Relaxed surfaces of V3Cr2 (I4/mmm)

Miller indices refer to the conventional cell with roughly a = 2.9 Å, c = 14.7 Å. A slab's termination, or an adsorbate's site, needn't be the most stable one. Unless it was free, the lattice is the bulk crystal's, which may come from another functional.

A (110) slab (10 Cr and 15 V atoms), relaxed in RPBE:
25
Lattice="4.1722 0 0 -2.0861 7.3908 0 0 0 22.9045" pbc="T T F"
V 0 2.857 7.337
V 2.086 4.534 7.337
V 0 0 7.379
Cr 2.086 1.481 7.367
Cr 0 5.91 7.367
V 2.086 0 9.383
Cr 0 1.481 9.359
V 2.086 2.907 9.362
V 0 4.484 9.362
Cr 2.086 5.91 9.359
V 0 0 11.452
Cr 2.086 1.483 11.452
V 0 2.898 11.452
V 2.086 4.493 11.452
Cr 0 5.908 11.452
V 2.086 0 13.522
Cr 0 1.481 13.546
V 2.086 2.907 13.543
V 0 4.484 13.543
Cr 2.086 5.91 13.546
V 0 0 15.526
Cr 2.086 1.481 15.537
Cr 0 5.91 15.537
V 0 2.857 15.567
V 2.086 4.534 15.567

A (110) slab with H added as an adsorbate (20 Cr, 1 H and 30 V atoms), relaxed in RPBE with the first 30 atoms held:
51
Lattice="2.0861 7.3908 0 -8.3445 0 0 0 0 22.9045" pbc="T T F"
V -4.172 0 6.129
V 0 0 6.129
Cr -6.258 1.481 6.117
Cr -2.086 1.481 6.117
V -4.172 2.857 6.087
V 0 2.857 6.087
V -6.258 4.534 6.087
V -2.086 4.534 6.087
Cr -4.172 5.91 6.117
Cr 0 5.91 6.117
V -6.258 0 8.133
V -2.086 0 8.133
Cr -4.172 1.481 8.109
Cr 0 1.481 8.109
V -6.258 2.907 8.112
V -2.086 2.907 8.112
V -4.172 4.484 8.112
V 0 4.484 8.112
Cr -6.258 5.91 8.109
Cr -2.086 5.91 8.109
V -4.172 0 10.202
V 0 0 10.202
Cr -6.258 1.483 10.202
Cr -2.086 1.483 10.202
V -4.172 2.898 10.202
V 0 2.898 10.202
V -6.258 4.493 10.202
V -2.086 4.493 10.202
Cr -4.172 5.908 10.202
Cr 0 5.908 10.202
Cr -4.175 1.48 12.296
Cr -0.001 1.475 12.289
V -6.263 2.9 12.283
V -2.084 2.904 12.293
V -4.172 4.483 12.295
V 0.001 4.479 12.3
Cr -6.258 5.904 12.311
Cr -2.084 5.91 12.296
V -4.174 7.386 12.276
V 0 7.39 12.281
V -4.183 0.001 14.274
Cr -6.264 1.478 14.275
Cr -2.083 1.467 14.279
V 0 2.837 14.307
V -4.176 2.867 14.304
V -6.259 4.515 14.343
V -2.078 4.519 14.318
Cr -4.151 5.9 14.288
Cr -0.043 5.906 14.277
V -6.261 7.376 14.302
H -5.578 5.936 15.405

A (110) slab with H added as an adsorbate (20 Cr, 1 H and 30 V atoms), relaxed in RPBE with the first 30 atoms held:
51
Lattice="2.0861 7.3908 0 -8.3445 0 0 0 0 22.9045" pbc="T T F"
V -4.172 0 6.129
V 0 0 6.129
Cr -6.258 1.481 6.117
Cr -2.086 1.481 6.117
V -4.172 2.857 6.087
V 0 2.857 6.087
V -6.258 4.534 6.087
V -2.086 4.534 6.087
Cr -4.172 5.91 6.117
Cr 0 5.91 6.117
V -6.258 0 8.133
V -2.086 0 8.133
Cr -4.172 1.481 8.109
Cr 0 1.481 8.109
V -6.258 2.907 8.112
V -2.086 2.907 8.112
V -4.172 4.484 8.112
V 0 4.484 8.112
Cr -6.258 5.91 8.109
Cr -2.086 5.91 8.109
V -4.172 0 10.202
V 0 0 10.202
Cr -6.258 1.483 10.202
Cr -2.086 1.483 10.202
V -4.172 2.898 10.202
V 0 2.898 10.202
V -6.258 4.493 10.202
V -2.086 4.493 10.202
Cr -4.172 5.908 10.202
Cr 0 5.908 10.202
V -2.08 0.005 12.276
Cr -4.175 1.487 12.305
Cr 0.002 1.482 12.303
V -6.265 2.907 12.297
V -2.084 2.913 12.288
V -4.177 4.486 12.293
V 0.002 4.49 12.296
Cr -6.258 5.911 12.287
Cr -2.087 5.917 12.297
V -4.179 7.389 12.261
V -4.172 0.018 14.271
Cr -6.269 1.507 14.322
Cr -2.071 1.481 14.287
V -4.156 2.872 14.313
V -0.053 2.868 14.305
V -6.25 4.515 14.345
V -2.088 4.56 14.307
Cr -4.193 5.939 14.27
Cr 0.007 5.926 14.276
V -6.248 7.38 14.278
H -5.771 2.907 15.361
